Relaxed crystal structures

LaTaO4 (Pbca), relaxed in r2SCANh:
{"group": "Pbca", "cell": {"a": 7.504, "b": 7.954, "c": 11.089}, "sites": [["La", "8c", 0.2462, 0.1281, 0.026], ["Ta", "8c", 0.0004, 0.6139, 0.7504], ["O", "8c", 0.0027, 0.1265, 0.2464], ["O", "8c", 0.0699, 0.1211, 0.5805], ["O", "8c", 0.068, 0.6271, 0.5795], ["O", "8c", 0.2499, 0.1271, 0.8065]]}

CaTa2O6 (P-31m), relaxed in r2SCANh:
{"group": "P-31m", "cell": {"a": 5.268, "c": 4.96}, "sites": [["Ca", "1a", 0, 0, 0], ["Ta", "2d", "1/3", "2/3", 0.5], ["O", "6k", 0.3704, 0, 0.2837]]}

SrTa2O6 (P-31m), relaxed in r2SCANh:
{"group": "P-31m", "cell": {"a": 5.305, "c": 5.305}, "sites": [["Sr", "1a", 0, 0, 0], ["Ta", "2d", "1/3", "2/3", 0.5], ["O", "6k", 0.3818, 0, 0.2941]]}

SrTa2O6 (P-31m), relaxed in HSEsol:
{"group": "P-31m", "cell": {"a": 5.277, "c": 5.265}, "sites": [["Sr", "1a", 0, 0, 0], ["Ta", "2d", "1/3", "2/3", 0.5], ["O", "6k", 0.381, 0, 0.2937]]}

CaTaNbO6 (P3), relaxed in r2SCANh:
{"group": "P3", "cell": {"a": 5.267, "c": 4.959}, "sites": [["Ca", "1a", 0, 0, 0], ["Nb", "1b", "1/3", "2/3", 0.5324], ["Ta", "1c", "2/3", "1/3", 0.4643], ["O", "3d", 0.3678, -0.0036, 0.2805], ["O", "3d", 0.6319, 0.0041, 0.7141]]}

NaTaWO6 (P3), relaxed in r2SCANh:
{"group": "P3", "cell": {"a": 5.215, "c": 5.037}, "sites": [["Na", "1a", 0, 0, 0], ["W", "1b", "1/3", "2/3", 0.5361], ["Ta", "1c", "2/3", "1/3", 0.445], ["O", "3d", 0.3711, -0.0157, 0.2815], ["O", "3d", 0.6175, -0.003, 0.7064]]}

KTaWO6 (P3), relaxed in r2SCANh:
{"group": "P3", "cell": {"a": 5.262, "c": 5.845}, "sites": [["K", "1a", 0, 0, 0], ["W", "1b", "1/3", "2/3", 0.5295], ["Ta", "1c", "2/3", "1/3", 0.4593], ["O", "3d", 0.388, -0.0149, 0.3098], ["O", "3d", 0.6019, -0.0036, 0.6841]]}

KTaMoO6 (P3), relaxed in r2SCAN:
{"group": "P3", "cell": {"a": 5.268, "c": 5.83}, "sites": [["K", "1a", 0, 0, 0], ["Mo", "1b", "1/3", "2/3", 0.5342], ["Ta", "1c", "2/3", "1/3", 0.4484], ["O", "3d", 0.3875, -0.0157, 0.3045], ["O", "3d", 0.6021, -0.003, 0.6817]]}

TaBO4 (I41/amd), relaxed in r2SCANh:
{"group": "I4_1/amd", "origin": 2, "cell": {"a": 6.209, "c": 5.466}, "sites": [["Ta", "4a", 0, 0.75, 0.125], ["B", "4b", 0, 0.25, 0.375], ["O", "16h", 0, 0.0716, 0.1996]]}

SrCaTa2Nb2O12 (P-3), relaxed in r2SCANh:
{"group": "P-3", "cell": {"a": 5.287, "c": 10.248}, "sites": [["Ca", "1a", 0, 0, 0], ["Sr", "1b", 0, 0, 0.5], ["Nb", "2d", "1/3", "2/3", 0.2569], ["Ta", "2d", "2/3", "1/3", 0.2263], ["O", "6g", 0.367, -0.0026, 0.1372], ["O", "6g", 0.6193, 0.0041, 0.3486]]}

CdTaNbO6 (P3), relaxed in r2SCAN:
{"group": "P3", "cell": {"a": 5.271, "c": 4.77}, "sites": [["Cd", "1a", 0, 0, 0], ["Nb", "1b", "1/3", "2/3", 0.5343], ["Ta", "1c", "2/3", "1/3", 0.4615], ["O", "3d", 0.3634, -0.004, 0.2727], ["O", "3d", 0.6372, 0.0051, 0.72]]}

LaHfTaO6 (P312), relaxed in r2SCANh:
{"group": "P312", "cell": {"a": 5.384, "c": 5.118}, "sites": [["La", "1a", 0, 0, 0], ["Hf", "1d", "1/3", "2/3", 0.5], ["Ta", "1f", "2/3", "1/3", 0.5], ["O", "6l", 0.3746, 0.0122, 0.2855]]}

LaHfTaO6 (Pna21), relaxed in r2SCANh:
{"group": "Pna2_1", "cell": {"a": 11.295, "b": 5.509, "c": 7.709}, "sites": [["La", "4a", 0.0406, 0.0423, 0], ["Hf", "4a", 0.1442, 0.5409, 0.2557], ["Ta", "4a", 0.142, 0.5441, 0.7464], ["O", "4a", 0.0215, 0.2673, 0.2863], ["O", "4a", 0.0256, 0.2734, 0.7139], ["O", "4a", 0.121, 0.6563, 0.5066], ["O", "4a", 0.1431, 0.4455, 0.9936], ["O", "4a", 0.2135, 0.8814, 0.1923], ["O", "4a", 0.2054, 0.863, 0.8122]]}

SrCaTa2Nb2O12 (P21), relaxed in r2SCANh:
{"group": "P2_1", "cell": {"a": 11.072, "b": 7.548, "c": 5.487, "beta": 89.76}, "sites": [["Ca", "2a", 0.04, 0.2507, 0.0422], ["Sr", "2a", 0.5409, 0.2503, 0.463], ["Nb", "2a", 0.142, 0.5047, 0.5344], ["Ta", "2a", 0.1396, 0.9943, 0.532], ["Nb", "2a", 0.6454, 0.507, 0.9676], ["Ta", "2a", 0.6431, 0.9933, 0.9693], ["O", "2a", 0.1421, 0.2503, 0.4543], ["O", "2a", 0.6479, 0.2502, 0.0331], ["O", "2a", 0.3721, 0.2498, 0.1496], ["O", "2a", 0.8767, 0.2499, 0.3459], ["O", "2a", 0.0241, 0.5381, 0.2767], ["O", "2a", 0.0262, 0.9614, 0.2702], ["O", "2a", 0.5244, 0.5353, 0.2167], ["O", "2a", 0.5268, 0.964, 0.2233], ["O", "2a", 0.2119, 0.0579, 0.8628], ["O", "2a", 0.2108, 0.4423, 0.8647], ["O", "2a", 0.7145, 0.0524, 0.6349], ["O", "2a", 0.7137, 0.4479, 0.6343]]}

SrCaTa2Nb2O12 (P2/c), relaxed in r2SCANh:
{"group": "P2/c", "cell": {"a": 15.212, "b": 5.839, "c": 5.242, "beta": 90.32}, "sites": [["Ca", "2e", 0, 0.2171, 0.75], ["Sr", "2f", 0.5, 0.7286, 0.75], ["Nb", "4g", 0.1613, 0.3181, 0.2998], ["Ta", "4g", 0.327, 0.8188, 0.3026], ["O", "4g", 0.0862, 0.1045, 0.4015], ["O", "4g", 0.0979, 0.4286, 0.0049], ["O", "4g", 0.2512, 0.1427, 0.1248], ["O", "4g", 0.404, 0.6028, 0.392], ["O", "4g", 0.3913, 0.938, 0.0145], ["O", "4g", 0.2371, 0.6428, 0.1242]]}
